Relaxed point defects in Ca3C3Se (P-6m2)

Each is one defect in a periodic cell, named by the atoms that it adds and removes. Nearby atoms may have rearranged, and its site needn't be the most stable one. Unless it was free, the lattice is the bulk crystal's, which may come from another functional.

One interstitial Se atom (C21Ca21Se8, charge -2), loosely relaxed in r2SCAN:
50
Lattice="4.0756 0 -9.2365 2.0378 10.5887 0 10.189 3.5296 0" pbc="T T T"
Ca 6.17 3.509 -9.188
Ca 14.216 3.54 -9.192
C 8.174 4.746 -9.218
Ca 8.152 7.107 -9.164
Ca 12.276 7.073 -9.226
C 12.224 11.741 -9.154
C 6.118 1.18 -8.041
C 12.162 4.655 -7.942
C 8.189 4.768 -7.892
C 10.263 8.195 -7.923
C 6.099 8.251 -7.931
C 14.299 8.267 -7.929
C 12.167 11.729 -7.842
Ca 14.065 12.873 -6.465
Ca 4.169 2.298 -6.367
Ca 10.194 5.851 -6.439
Ca 6.115 6.083 -6.435
Ca 12.359 9.305 -6.427
Ca 8.072 2.326 -6.344
Ca 8.169 9.531 -6.345
Se 12.291 6.928 -4.668
Se 8.232 7.168 -4.656
Se 5.65 10.291 -4.666
Se 8.158 11.792 -4.651
Se 10.06 3.544 -4.643
Se 6.122 4.101 -4.615
Se 4.056 7.054 -4.616
Se 10.633 10.275 -4.574
Ca 4.133 2.252 -2.927
Ca 8.126 9.519 -2.939
Ca 10.112 12.905 -2.931
Ca 10.186 5.887 -2.847
Ca 6.168 6.093 -2.812
Ca 12.398 9.228 -2.82
Ca 3.899 9.358 -2.823
C 1.99 1.145 -1.459
C 8.158 4.796 -1.358
C 4.085 4.696 -1.31
C 10.268 8.148 -1.346
C 6.078 8.286 -1.339
C 8.167 11.748 -1.257
C 12.194 11.769 -1.348
Ca 10.191 10.554 -0.192
C 2.011 1.16 -0.145
Ca 6.098 3.519 -0.109
C 8.115 4.728 -0.033
C 2.013 8.243 -0.021
C 6.141 8.23 -0.015
C 10.251 8.21 -0.019
Ca 6.099 10.582 -0.002

Ca in place of one C atom (C20Ca22Se7, charge +2, atomic moments summing to 0.8 μB), loosely relaxed in r2SCAN:
49
Lattice="4.0756 0 -9.2365 2.0378 10.5887 0 10.189 3.5296 0" pbc="T T T"
Ca 6.089 3.54 -9.189
Ca 6.164 10.59 -9.223
Ca 10.16 10.613 -9.213
C 6.126 1.21 -8.513
C 8.252 4.705 -7.957
C 6.163 8.127 -7.969
C 10.168 8.177 -7.956
C 14.163 8.272 -7.951
C 12.334 11.861 -7.987
C 12.189 4.794 -7.948
Ca 8.689 2.634 -6.527
Ca 3.571 2.656 -6.527
Ca 6.053 5.859 -6.501
Ca 10.199 5.885 -6.483
Ca 8.158 8.824 -6.522
Ca 12.225 9.462 -6.511
Ca 14.335 12.913 -6.516
Ca 6.107 1.188 -6.078
Se 10.189 10.612 -4.75
Se 6.113 3.522 -4.719
Se 4.057 7.045 -4.676
Se 6.111 10.605 -4.705
Se 8.126 6.918 -4.558
Se 10.37 3.608 -4.545
Se 12.11 7.128 -4.54
Ca 6.05 5.869 -2.885
Ca 8.123 9.421 -2.85
Ca 10.292 12.983 -2.862
Ca 4.07 2.383 -2.809
Ca 10.16 5.908 -2.765
Ca 4.106 9.287 -2.834
Ca 12.206 9.409 -2.842
C 8.202 4.649 -1.364
C 4.053 4.666 -1.376
C 6.073 8.248 -1.377
C 10.169 8.26 -1.371
C 8.083 11.729 -1.401
C 12.215 11.783 -1.388
C 2.039 1.224 -0.659
Ca 6.17 3.542 -0.2
Ca 4.076 6.996 -0.16
Ca 8.098 7.068 -0.206
C 2.057 8.204 -0.061
Ca 10.181 10.604 -0.089
C 8.154 11.787 -0.077
C 4.109 4.663 -0.044
C 8.179 4.721 -0.032
C 6.075 8.233 -0.044
C 10.132 8.255 -0.044

Ca in place of one C atom (C20Ca22Se7, charge +4), loosely relaxed in r2SCAN:
49
Lattice="4.0756 0 -9.2365 2.0378 10.5887 0 10.189 3.5296 0" pbc="T T T"
Ca 10.282 10.549 -9.217
C 6.124 1.212 -8.625
C 6.165 8.17 -7.974
C 12.302 11.855 -7.998
C 8.225 4.657 -7.94
C 12.223 4.779 -7.923
C 10.134 8.186 -7.949
C 14.184 8.224 -7.943
Ca 6.042 5.845 -6.498
Ca 10.191 5.894 -6.464
Ca 8.143 8.782 -6.458
Ca 12.231 9.439 -6.502
Ca 14.352 12.905 -6.511
Ca 3.495 2.684 -6.444
Ca 8.795 2.668 -6.434
Ca 6.106 1.212 -6.025
Se 6.134 10.617 -4.753
Se 10.189 10.629 -4.802
Se 6.14 3.539 -4.732
Se 4.056 7.02 -4.707
Se 8.066 6.891 -4.561
Se 10.426 3.634 -4.488
Se 12.074 7.151 -4.493
Ca 4.143 2.434 -2.872
Ca 6.019 5.871 -2.878
Ca 4.132 9.187 -2.901
Ca 8.133 9.42 -2.857
Ca 12.191 9.449 -2.857
Ca 10.298 12.983 -2.871
Ca 10.062 5.969 -2.815
C 4.072 4.639 -1.362
C 6.05 8.267 -1.37
C 10.144 8.266 -1.364
C 8.084 11.742 -1.416
C 12.223 11.766 -1.394
C 8.227 4.66 -1.341
C 2.086 1.23 -0.657
Ca 6.191 3.545 -0.188
Ca 8.073 7.074 -0.197
Ca 4.064 6.971 -0.138
C 2.061 8.19 -0.068
Ca 10.175 10.598 -0.068
C 8.162 11.808 -0.093
Ca 2.004 3.666 -0.028
C 4.129 4.634 -0.03
C 8.193 4.735 -0.009
C 6.039 8.222 -0.039
C 10.104 8.246 -0.037
Ca 12.193 14.056 -0.038

Ca in place of one C atom (C20Ca22Se7, charge -2), loosely relaxed in r2SCAN:
49
Lattice="4.0756 0 -9.2365 2.0378 10.5887 0 10.189 3.5296 0" pbc="T T T"
Ca 10.07 3.517 -9.15
C 7.973 4.643 -9.203
Ca 12.258 7.131 -9.205
C 14.388 8.172 -9.232
Ca 8.163 6.964 -9.087
Ca 4.094 0.423 -8.962
Ca 10.26 10.98 -8.835
C 12.068 4.812 -7.959
C 6.191 8.452 -8.01
C 12.521 11.726 -7.983
C 8.075 4.715 -7.873
C 14.378 8.213 -7.9
C 10.169 8.455 -7.927
C 6.166 1.104 -7.688
Ca 14.299 12.953 -6.563
Ca 4.211 2.388 -6.353
Ca 6.128 5.742 -6.397
Ca 10.17 5.907 -6.427
Ca 12.275 9.488 -6.418
Ca 7.838 2.365 -6.281
Ca 8.197 9.574 -6.346
Se 10.063 3.529 -4.85
Se 4.101 7.051 -4.691
Se 8.132 7.086 -4.655
Se 12.217 7.104 -4.743
Se 6.096 10.561 -4.687
Se 10.259 10.608 -4.477
Se 6.039 3.575 -4.435
Ca 3.902 9.564 -3.221
Ca 10.258 5.782 -2.865
Ca 3.864 2.187 -2.807
Ca 6.115 5.942 -2.785
Ca 12.273 9.283 -2.792
Ca 8.119 9.443 -2.772
Ca 8.178 2.423 -2.741
C 1.921 1.09 -1.707
C 8.058 4.748 -1.38
C 8.206 11.781 -1.392
C 12.349 11.804 -1.426
C 3.953 4.648 -1.292
C 6.107 8.187 -1.337
C 10.194 8.202 -1.321
Ca 4.143 9.725 -0.502
Ca 2.017 2.993 -0.09
C 8.005 4.761 -0.063
C 2.091 8.406 -0.105
C 8.355 11.744 -0.083
C 6.139 8.357 -0.02
Ca 10.363 10.522 -0.017

Ca in place of one C atom (C20Ca22Se7, charge +3, atomic moments summing to 0.4 μB), loosely relaxed in r2SCAN:
49
Lattice="4.0756 0 -9.2365 2.0378 10.5887 0 10.189 3.5296 0" pbc="T T T"
Ca 6.066 3.653 -9.211
Ca 10.161 10.53 -9.216
C 6.133 1.288 -8.602
C 6.162 8.142 -7.974
C 10.164 8.139 -7.953
C 14.144 8.288 -7.954
C 12.273 11.858 -7.98
C 8.258 4.684 -7.949
C 12.26 4.764 -7.917
Ca 3.551 2.719 -6.479
Ca 8.736 2.676 -6.466
Ca 6.042 5.862 -6.491
Ca 10.215 5.879 -6.475
Ca 8.169 8.772 -6.468
Ca 12.213 9.465 -6.517
Ca 14.339 12.918 -6.522
Ca 6.103 1.203 -6.081
Se 10.178 10.625 -4.781
Se 6.111 3.52 -4.728
Se 4.046 7.019 -4.711
Se 6.131 10.604 -4.743
Se 10.412 3.624 -4.507
Se 8.095 6.886 -4.547
Se 12.095 7.156 -4.524
Ca 6.012 5.86 -2.885
Ca 4.134 9.214 -2.886
Ca 10.312 12.998 -2.867
Ca 4.071 2.394 -2.813
Ca 10.138 5.951 -2.785
Ca 8.118 9.418 -2.849
Ca 12.183 9.44 -2.848
C 4.076 4.657 -1.369
C 6.057 8.225 -1.374
C 10.14 8.29 -1.373
C 8.025 11.719 -1.394
C 12.218 11.772 -1.395
C 8.271 4.619 -1.334
C 2.107 1.326 -0.682
Ca 6.201 3.534 -0.201
Ca 8.099 7.036 -0.214
Ca 4.064 6.973 -0.14
C 2.052 8.182 -0.068
Ca 10.143 10.631 -0.086
C 8.094 11.786 -0.07
C 4.137 4.644 -0.038
C 8.238 4.693 -0.002
C 6.068 8.184 -0.042
C 10.091 8.285 -0.046
Ca 2.112 10.532 -0.012

Ca in place of one C atom (C20Ca22Se7, charge -1, atomic moments summing to 0.5 μB), loosely relaxed in r2SCAN:
49
Lattice="4.0756 0 -9.2365 2.0378 10.5887 0 10.189 3.5296 0" pbc="T T T"
Ca 10.095 3.531 -9.177
C 7.989 4.619 -9.226
Ca 12.244 7.154 -9.209
Ca 14.412 10.525 -9.22
Ca 8.161 6.925 -9.06
Ca 14.217 3.91 -9.005
Ca 10.287 10.94 -8.948
C 12.075 4.844 -7.954
C 6.191 8.416 -7.985
C 12.479 11.758 -7.98
C 8.06 4.657 -7.891
C 14.365 8.198 -7.912
C 10.17 8.419 -7.946
C 6.149 1.06 -7.794
Ca 14.277 12.95 -6.527
Ca 4.147 2.415 -6.362
Ca 6.123 5.747 -6.393
Ca 10.195 5.901 -6.396
Ca 12.262 9.475 -6.409
Ca 7.926 2.379 -6.324
Ca 8.188 9.535 -6.337
Se 10.123 3.537 -4.78
Se 4.094 7.047 -4.694
Se 12.212 7.106 -4.704
Se 6.108 10.608 -4.693
Se 8.132 7.077 -4.648
Se 6.062 3.553 -4.496
Se 10.248 10.616 -4.536
Ca 3.995 9.512 -3.163
Ca 3.927 2.256 -2.809
Ca 10.245 5.82 -2.843
Ca 6.1 5.922 -2.811
Ca 12.264 9.331 -2.795
Ca 8.139 9.455 -2.803
Ca 10.222 12.998 -2.769
C 1.965 1.099 -1.569
C 8.054 4.767 -1.375
C 6.056 8.24 -1.365
C 8.225 11.787 -1.395
C 12.331 11.793 -1.403
C 3.981 4.651 -1.312
C 10.188 8.216 -1.333
Ca 4.101 9.68 -0.4
C 7.999 4.799 -0.057
C 2.078 8.37 -0.081
C 8.354 11.77 -0.083
Ca 2.007 3.057 -0.034
C 10.298 8.176 -0.008
C 6.115 8.348 -0.043

Ca in place of one Se atom (C21Ca22Se6, charge +2), loosely relaxed in r2SCAN:
49
Lattice="4.0756 0 -9.2365 2.0378 10.5887 0 10.189 3.5296 0" pbc="T T T"
Ca 8.191 7.098 -9.209
C 14.283 8.274 -9.198
Ca 14.354 10.644 -9.189
Ca 4.028 0.091 -9.003
C 6.164 8.333 -8.812
C 10.26 8.371 -8.146
C 6.214 1.204 -7.917
C 12.101 4.72 -7.926
C 8.114 4.78 -7.922
C 14.287 8.226 -7.872
C 12.155 11.808 -7.935
C 6.093 8.357 -7.486
Ca 8.63 9.558 -6.643
Ca 13.811 13.056 -6.593
Ca 10.193 5.86 -6.456
Ca 12.241 9.424 -6.497
Ca 4.054 2.398 -6.436
Ca 8.103 2.362 -6.442
Ca 6.126 5.742 -6.435
Ca 6.111 8.827 -4.952
Se 8.21 7.133 -4.65
Se 12.21 7.064 -4.667
Se 6.089 3.492 -4.59
Se 10.137 3.58 -4.59
Se 4.012 7.131 -4.598
Se 10.296 10.67 -4.575
Ca 4.006 2.354 -2.864
Ca 8.132 2.429 -2.784
Ca 6.112 5.85 -2.817
Ca 10.195 5.876 -2.788
Ca 12.26 9.309 -2.806
Ca 8.459 9.493 -2.708
Ca 3.751 9.462 -2.591
C 6.094 8.225 -1.574
C 1.932 1.197 -1.334
C 4.044 4.682 -1.346
C 8.114 4.765 -1.349
C 10.222 8.309 -1.292
C 8.286 11.779 -1.349
C 2.113 8.349 -0.922
C 6.14 8.304 -0.254
Ca 6.154 10.659 -0.259
Ca 6.044 3.552 -0.149
C 2.039 1.174 -0.008
Ca 2.028 3.516 -0.02
C 4.032 4.741 -0.013
C 8.071 4.735 -0.024
Ca 8.148 7.089 -0.014
C 8.201 11.788 -0.018

Ca in place of one Se atom (C21Ca22Se6, charge +4), relaxed in r2SCAN:
49
Lattice="4.0756 0 -9.2365 2.0378 10.5887 0 10.189 3.5296 0" pbc="T T T"
Ca 6.092 3.512 -9.207
C 8.122 4.681 -9.226
C 12.138 4.762 -9.214
C 14.286 8.291 -9.203
Ca 14.42 10.665 -9.176
Ca 14.181 3.626 -9.034
C 6.231 8.372 -8.521
C 10.169 8.363 -8.497
C 12.212 11.775 -7.988
C 6.139 1.182 -7.926
C 8.121 4.726 -7.902
C 12.144 4.726 -7.879
C 14.262 8.288 -7.877
C 6.084 8.494 -7.208
Ca 8.582 9.396 -6.771
Ca 13.841 12.947 -6.572
Ca 8.076 2.335 -6.474
Ca 4.015 2.553 -6.543
Ca 12.286 9.445 -6.509
Ca 10.194 5.728 -6.434
Ca 6.136 5.775 -6.423
Se 12.197 6.999 -4.695
Se 8.248 7.094 -4.664
Se 10.202 10.594 -4.665
Se 6.02 3.45 -4.632
Se 3.98 7.09 -4.551
Ca 6.107 8.736 -4.588
Se 10.189 3.509 -4.532
Ca 8.016 2.416 -2.833
Ca 3.985 2.54 -2.762
Ca 6.142 5.773 -2.815
Ca 10.204 5.851 -2.766
Ca 12.249 9.221 -2.828
Ca 8.585 9.425 -2.651
Ca 3.634 9.379 -2.44
C 6.138 8.462 -1.938
C 1.981 1.193 -1.352
C 8.281 11.742 -1.403
C 4.06 4.658 -1.325
C 8.068 4.782 -1.305
C 10.278 8.275 -1.292
C 2.209 8.343 -0.638
C 6.11 8.378 -0.614
Ca 6.157 10.702 -0.212
Ca 6.076 3.518 -0.082
C 8.235 11.749 -0.076
C 2.019 1.161 -0.02
Ca 4.149 7.018 -0.034
Ca 8.119 7.124 -0.029

Ca in place of one Se atom (C21Ca22Se6, charge +3, atomic moments summing to 0.2 μB), relaxed in r2SCAN:
49
Lattice="4.0756 0 -9.2365 2.0378 10.5887 0 10.189 3.5296 0" pbc="T T T"
Ca 6.094 3.524 -9.219
C 12.139 4.763 -9.234
C 14.282 8.288 -9.207
Ca 14.408 10.663 -9.187
Ca 14.195 3.632 -9.046
C 6.219 8.364 -8.639
C 10.198 8.377 -8.387
C 6.164 1.195 -7.923
C 12.136 4.734 -7.9
C 8.109 4.759 -7.927
C 14.268 8.261 -7.88
C 12.187 11.807 -7.94
C 6.084 8.438 -7.323
Ca 8.567 9.46 -6.714
Ca 13.868 13.006 -6.551
Ca 4.039 2.448 -6.465
Ca 8.103 2.355 -6.455
Ca 10.169 5.788 -6.457
Ca 12.268 9.454 -6.513
Ca 6.136 5.788 -6.429
Se 12.188 7.047 -4.698
Se 8.245 7.117 -4.665
Se 6.053 3.482 -4.642
Se 10.149 3.549 -4.559
Se 3.974 7.1 -4.572
Ca 6.109 8.784 -4.624
Se 10.241 10.623 -4.631
Ca 3.974 2.431 -2.843
Ca 8.058 2.421 -2.816
Ca 6.128 5.798 -2.816
Ca 10.195 5.879 -2.788
Ca 12.259 9.261 -2.817
Ca 8.548 9.479 -2.672
Ca 3.666 9.438 -2.513
C 6.134 8.386 -1.83
C 4.054 4.653 -1.35
C 8.308 11.747 -1.352
C 1.957 1.211 -1.344
C 8.076 4.786 -1.324
C 10.257 8.294 -1.299
C 2.187 8.358 -0.757
C 6.129 8.361 -0.505
Ca 6.155 10.703 -0.227
Ca 6.058 3.527 -0.106
C 2.022 1.176 -0.015
C 4.035 4.708 -0.017
Ca 4.145 7.052 -0.037
Ca 8.138 7.125 -0.021
C 8.233 11.764 -0.023

C in place of one Ca atom (C22Ca20Se7, charge +2), relaxed in r2SCAN:
49
Lattice="4.0756 0 -9.2365 2.0378 10.5887 0 10.189 3.5296 0" pbc="T T T"
Ca 6.081 3.465 -9.204
C 8.093 4.779 -9.204
Ca 8.019 7.206 -9.189
C 14.252 8.247 -9.234
Ca 10.128 10.522 -9.172
Ca 14.278 10.633 -9.22
C 12.197 11.788 -9.214
Ca 12.302 6.861 -9.147
C 13.29 4.442 -8.391
C 6.41 9.266 -8.406
C 6.314 10.692 -8.23
C 5.594 0.844 -8.041
C 8.141 4.75 -7.863
C 10.286 8.092 -7.91
C 14.362 8.324 -7.907
C 12.249 11.9 -7.883
Ca 4.123 2.334 -6.371
Ca 8.171 9.448 -6.364
Ca 12.246 9.361 -6.443
Ca 14.243 12.962 -6.352
Ca 8.371 2.435 -6.315
Ca 6.075 5.596 -6.289
Ca 9.92 6.052 -6.293
Se 12.195 7 -4.685
Se 4.075 7.073 -4.702
Se 10.188 10.586 -4.675
Se 6.137 3.418 -4.577
Se 7.992 7.093 -4.59
Se 6.099 10.564 -4.625
Se 10.245 3.605 -4.547
Ca 12.187 9.337 -2.866
Ca 4.061 2.313 -2.821
Ca 5.979 5.907 -2.787
Ca 10.154 5.933 -2.782
Ca 4.119 9.385 -2.794
Ca 8.11 9.396 -2.761
Ca 10.164 12.87 -2.789
C 7.857 4.708 -1.394
C 12.083 11.509 -1.425
C 2.244 1.264 -1.323
C 3.984 4.761 -1.292
C 10.097 8.128 -1.317
C 6.005 8.227 -1.322
C 8.118 11.703 -1.3
C 1.976 8.694 -0.352
C 8.509 4.406 -0.322
C 1.835 1.03 -0.124
Ca 6.074 3.573 -0.058
C 6.147 8.132 -0.007

C in place of one Ca atom (C22Ca20Se7, charge -2), loosely relaxed in r2SCAN:
49
Lattice="4.0756 0 -9.2365 2.0378 10.5887 0 10.189 3.5296 0" pbc="T T T"
C 5.641 1.705 -7.988
C 8.341 11.093 -7.981
C 8.075 4.608 -7.924
C 12.18 4.702 -7.922
C 10.166 8.045 -7.923
C 6.11 8.173 -7.939
C 14.109 8.352 -7.922
C 12.133 11.78 -7.934
Ca 14.38 13.007 -6.564
Ca 6.043 5.828 -6.467
Ca 10.189 5.818 -6.454
Ca 12.152 9.441 -6.484
Ca 3.863 2.429 -6.424
Ca 8.129 2.351 -6.435
Ca 8.093 9.176 -6.443
Se 10.201 3.493 -4.661
Se 4.05 7.079 -4.657
Se 6.13 10.571 -4.657
Se 6.081 3.498 -4.62
Se 8.132 6.964 -4.59
Se 12.133 7.107 -4.603
Se 10.136 10.587 -4.633
Ca 12.192 9.478 -2.857
Ca 4.022 2.309 -2.823
Ca 6.068 5.827 -2.826
Ca 4.011 9.438 -2.78
Ca 8.146 9.384 -2.842
Ca 10.179 5.74 -2.733
Ca 10.276 12.993 -2.722
C 2.206 1.275 -1.391
C 8.16 11.729 -1.355
C 8.141 4.643 -1.331
C 4.053 4.733 -1.345
C 6.057 8.19 -1.343
C 10.089 8.222 -1.342
C 12.204 11.736 -1.349
Ca 1.92 3.543 -0.218
Ca 6.067 10.506 -0.195
C 1.959 1.138 -0.059
Ca 8.103 6.933 -0.065
Ca 3.97 7.031 -0.055
Ca 6.127 3.55 -0.029
C 8.275 4.578 -0.004
C 4.025 4.661 -0.014
C 6.072 8.128 -0.006
C 10.057 8.287 -0.006
C 2.027 8.369 -0.024
Ca 10.204 10.64 -0.026
C 8.097 11.752 -0.025

C in place of one Ca atom (C22Ca20Se7, charge -4), relaxed in r2SCAN:
49
Lattice="4.0756 0 -9.2365 2.0378 10.5887 0 10.189 3.5296 0" pbc="T T T"
Ca 8.213 7.01 -9.221
C 14.161 8.195 -9.233
C 12.297 11.869 -9.232
C 12.731 4.43 -8.624
C 6.182 1.176 -7.916
C 8.174 4.663 -7.913
C 6.161 8.165 -7.916
C 14.259 8.221 -7.906
C 10.258 8.301 -7.939
C 12.3 11.813 -7.903
C 12.115 4.774 -7.466
Ca 8.058 9.491 -6.579
Ca 4.041 2.262 -6.501
Ca 8.188 2.369 -6.47
Ca 6.115 5.891 -6.486
Ca 12.227 9.33 -6.456
Ca 14.331 13.01 -6.485
Ca 10.256 5.845 -6.34
Se 6.091 3.501 -4.728
Se 4.058 7.08 -4.665
Se 8.146 7.108 -4.738
Se 10.193 3.483 -4.579
Se 6.124 10.578 -4.552
Se 10.179 10.591 -4.628
Se 12.224 7.071 -4.511
Ca 6.138 5.873 -2.915
Ca 4.114 2.389 -2.769
Ca 8.161 9.316 -2.805
Ca 12.251 9.453 -2.794
Ca 8.177 2.472 -2.714
Ca 10.095 5.759 -2.695
Ca 3.997 9.452 -2.662
C 7.93 4.824 -1.787
C 6.102 8.268 -1.363
C 2.106 1.16 -1.326
C 4.018 4.663 -1.337
C 10.074 8.191 -1.327
C 12.28 11.617 -1.326
C 8.208 11.834 -1.326
C 8.689 4.402 -0.695
C 1.968 1.078 -0.003
Ca 1.985 3.455 -0.024
Ca 6.381 3.772 -0.011
C 4.069 4.615 -0.008
Ca 8.064 6.717 -0.029
C 2.1 8.286 -0.007
C 6.18 8.293 -0.035
Ca 10.252 10.591 -0.015
Ca 6.163 10.675 -0.013

C in place of one Ca atom (C22Ca20Se7, charge -6), loosely relaxed in r2SCAN:
49
Lattice="4.0756 0 -9.2365 2.0378 10.5887 0 10.189 3.5296 0" pbc="T T T"
C 6.26 1.3 -9.235
Ca 9.894 3.433 -9.233
C 7.871 4.69 -9.225
Ca 12.515 6.835 -9.231
Ca 8.265 7.031 -9.2
C 12.236 11.66 -9.22
C 11.773 4.43 -8.387
C 6.296 1.161 -7.906
C 8.042 4.752 -7.902
C 10.394 8.177 -7.942
C 6.266 8.396 -7.932
C 14.372 8.431 -7.911
C 12.231 11.682 -7.892
C 12.771 5.004 -7.628
Ca 10.476 5.814 -6.565
Ca 14.342 13.233 -6.572
Ca 8.155 2.425 -6.512
Ca 4.332 2.51 -6.498
Ca 6.196 5.867 -6.5
Ca 12.376 9.441 -6.489
Ca 8.165 9.545 -6.443
Se 8.303 7.133 -4.762
Se 10.292 3.582 -4.682
Se 6.225 3.596 -4.558
Se 4.212 7.135 -4.633
Se 12.394 7.167 -4.617
Se 10.278 10.679 -4.611
Se 6.227 10.655 -4.523
Ca 10.414 6.044 -2.779
Ca 4.117 9.49 -2.796
Ca 4.045 2.44 -2.694
Ca 8.229 2.636 -2.665
Ca 6.37 5.843 -2.678
Ca 8.288 9.383 -2.749
Ca 12.306 9.406 -2.711
C 8.668 5.03 -1.636
C 6.202 8.174 -1.36
C 12.332 11.879 -1.353
C 2.195 1.139 -1.324
C 3.949 4.774 -1.312
C 10.248 8.422 -1.33
C 8.141 11.658 -1.313
C 7.685 4.444 -0.863
Ca 10.13 3.872 -0.021
C 6.31 8.139 -0.035
C 10.373 8.335 -0.003
C 2.19 8.421 -0.027
Ca 6.111 10.496 -0.007
Ca 10.322 10.7 -0.008

C in place of one Ca atom (C22Ca20Se7, charge +1, atomic moments summing to 0.5 μB), loosely relaxed in r2SCAN:
49
Lattice="4.0756 0 -9.2365 2.0378 10.5887 0 10.189 3.5296 0" pbc="T T T"
Ca 6.105 3.418 -9.189
Ca 10.303 3.572 -9.213
C 8.159 4.716 -9.212
Ca 8.049 7.144 -9.197
Ca 10.045 10.575 -9.159
C 12.173 11.769 -9.228
Ca 12.315 6.929 -9.14
Ca 14.336 10.72 -9.14
C 6.098 9.086 -8.254
C 5.405 0.721 -8.221
C 12.993 4.318 -8.244
C 6.122 10.587 -8.082
C 8.186 4.716 -7.87
C 10.25 8.115 -7.909
C 14.387 8.342 -7.939
C 12.115 11.82 -7.894
Ca 12.218 9.406 -6.452
Ca 4.097 2.24 -6.395
Ca 8.07 9.465 -6.383
Ca 14.346 13.004 -6.393
Ca 8.414 2.447 -6.301
Ca 6.075 5.628 -6.31
Ca 9.982 6.052 -6.309
Se 12.226 7.032 -4.696
Se 4.089 7.07 -4.7
Se 10.17 10.59 -4.676
Se 6.151 3.427 -4.633
Se 8.038 7.109 -4.616
Se 6.126 10.577 -4.551
Se 10.272 3.609 -4.549
Ca 12.214 9.366 -2.862
Ca 4.098 2.371 -2.802
Ca 6.047 5.902 -2.793
Ca 10.182 5.942 -2.784
Ca 4.118 9.381 -2.795
Ca 8.158 9.423 -2.752
Ca 10.193 12.894 -2.776
C 2.228 1.3 -1.4
C 7.961 4.809 -1.421
C 10.157 8.171 -1.353
C 12.208 11.543 -1.433
C 4.052 4.709 -1.3
C 6.039 8.257 -1.325
C 8.209 11.756 -1.312
C 1.683 0.972 -0.273
C 8.522 4.495 -0.296
C 2.028 8.659 -0.308
C 6.14 8.172 -0.006
C 10.229 8.289 -0.036

C in place of one Ca atom (C22Ca20Se7, charge -1, atomic moments summing to 0.5 μB), relaxed in r2SCAN:
49
Lattice="4.0756 0 -9.2365 2.0378 10.5887 0 10.189 3.5296 0" pbc="T T T"
C 10.134 8.13 -9.231
C 5.593 1.67 -8
C 8.291 11.095 -7.982
C 8.085 4.61 -7.93
C 12.194 4.72 -7.922
C 10.17 8.061 -7.911
C 6.118 8.182 -7.946
C 14.125 8.344 -7.916
C 12.138 11.783 -7.94
Ca 14.41 13.015 -6.569
Ca 6.037 5.84 -6.467
Ca 10.188 5.842 -6.459
Ca 12.164 9.43 -6.472
Ca 3.829 2.436 -6.417
Ca 8.215 2.385 -6.417
Ca 8.088 9.149 -6.436
Se 6.089 3.495 -4.659
Se 10.228 3.508 -4.655
Se 4.049 7.07 -4.666
Se 10.13 10.592 -4.666
Se 8.119 6.953 -4.593
Se 12.128 7.08 -4.555
Se 6.115 10.58 -4.629
Ca 12.17 9.494 -2.856
Ca 4.121 2.352 -2.849
Ca 6.06 5.823 -2.822
Ca 10.087 5.761 -2.768
Ca 4.001 9.348 -2.809
Ca 8.159 9.393 -2.833
Ca 10.278 12.984 -2.71
C 2.179 1.248 -1.385
C 4.051 4.694 -1.353
C 8.136 11.735 -1.361
C 12.205 11.728 -1.357
C 8.142 4.656 -1.332
C 6.035 8.203 -1.331
C 10.101 8.212 -1.336
Ca 1.925 3.586 -0.201
Ca 6.109 10.487 -0.155
C 1.926 1.12 -0.097
Ca 8.094 6.944 -0.067
Ca 3.962 7.016 -0.051
Ca 6.152 3.556 -0.008
C 4.039 4.644 -0.02
C 8.287 4.594 -0.004
C 10.059 8.283 0
C 2.03 8.372 -0.032
Ca 10.206 10.646 -0.019
C 8.099 11.765 -0.032

C in place of one Ca atom (C22Ca20Se7, charge -3, atomic moments summing to 0.4 μB), relaxed in r2SCAN:
49
Lattice="4.0756 0 -9.2365 2.0378 10.5887 0 10.189 3.5296 0" pbc="T T T"
Ca 8.17 7.045 -9.214
C 12.728 4.436 -8.61
C 6.177 1.184 -7.913
C 8.213 4.689 -7.92
C 6.135 8.183 -7.919
C 14.276 8.205 -7.907
C 10.272 8.255 -7.937
C 12.286 11.819 -7.911
C 12.111 4.779 -7.475
Ca 8.031 9.504 -6.554
Ca 4.077 2.291 -6.473
Ca 8.195 2.361 -6.465
Ca 6.119 5.901 -6.466
Ca 12.218 9.325 -6.449
Ca 14.303 12.976 -6.449
Ca 10.222 5.874 -6.342
Se 6.103 3.51 -4.72
Se 4.047 7.082 -4.662
Se 8.143 7.106 -4.723
Se 10.176 3.504 -4.569
Se 6.102 10.587 -4.564
Se 10.179 10.576 -4.641
Se 12.232 7.075 -4.529
Ca 6.104 5.891 -2.916
Ca 4.123 2.375 -2.774
Ca 8.153 9.332 -2.813
Ca 12.239 9.458 -2.801
Ca 10.209 12.969 -2.765
Ca 10.167 5.805 -2.731
Ca 3.973 9.471 -2.677
C 7.954 4.809 -1.772
C 6.104 8.228 -1.361
C 2.09 1.176 -1.324
C 4.076 4.687 -1.346
C 10.105 8.172 -1.33
C 12.238 11.644 -1.329
C 8.196 11.804 -1.336
C 8.669 4.41 -0.692
C 1.957 1.091 0
Ca 2.042 3.466 -0.006
Ca 6.375 3.704 -0.011
C 4.122 4.653 -0.016
Ca 8.115 6.759 -0.029
C 6.182 8.245 -0.033
C 10.125 8.18 0
C 2.063 8.311 -0.01
Ca 6.136 10.643 -0.008
Ca 10.238 10.578 -0.001
C 8.201 11.843 -0.005
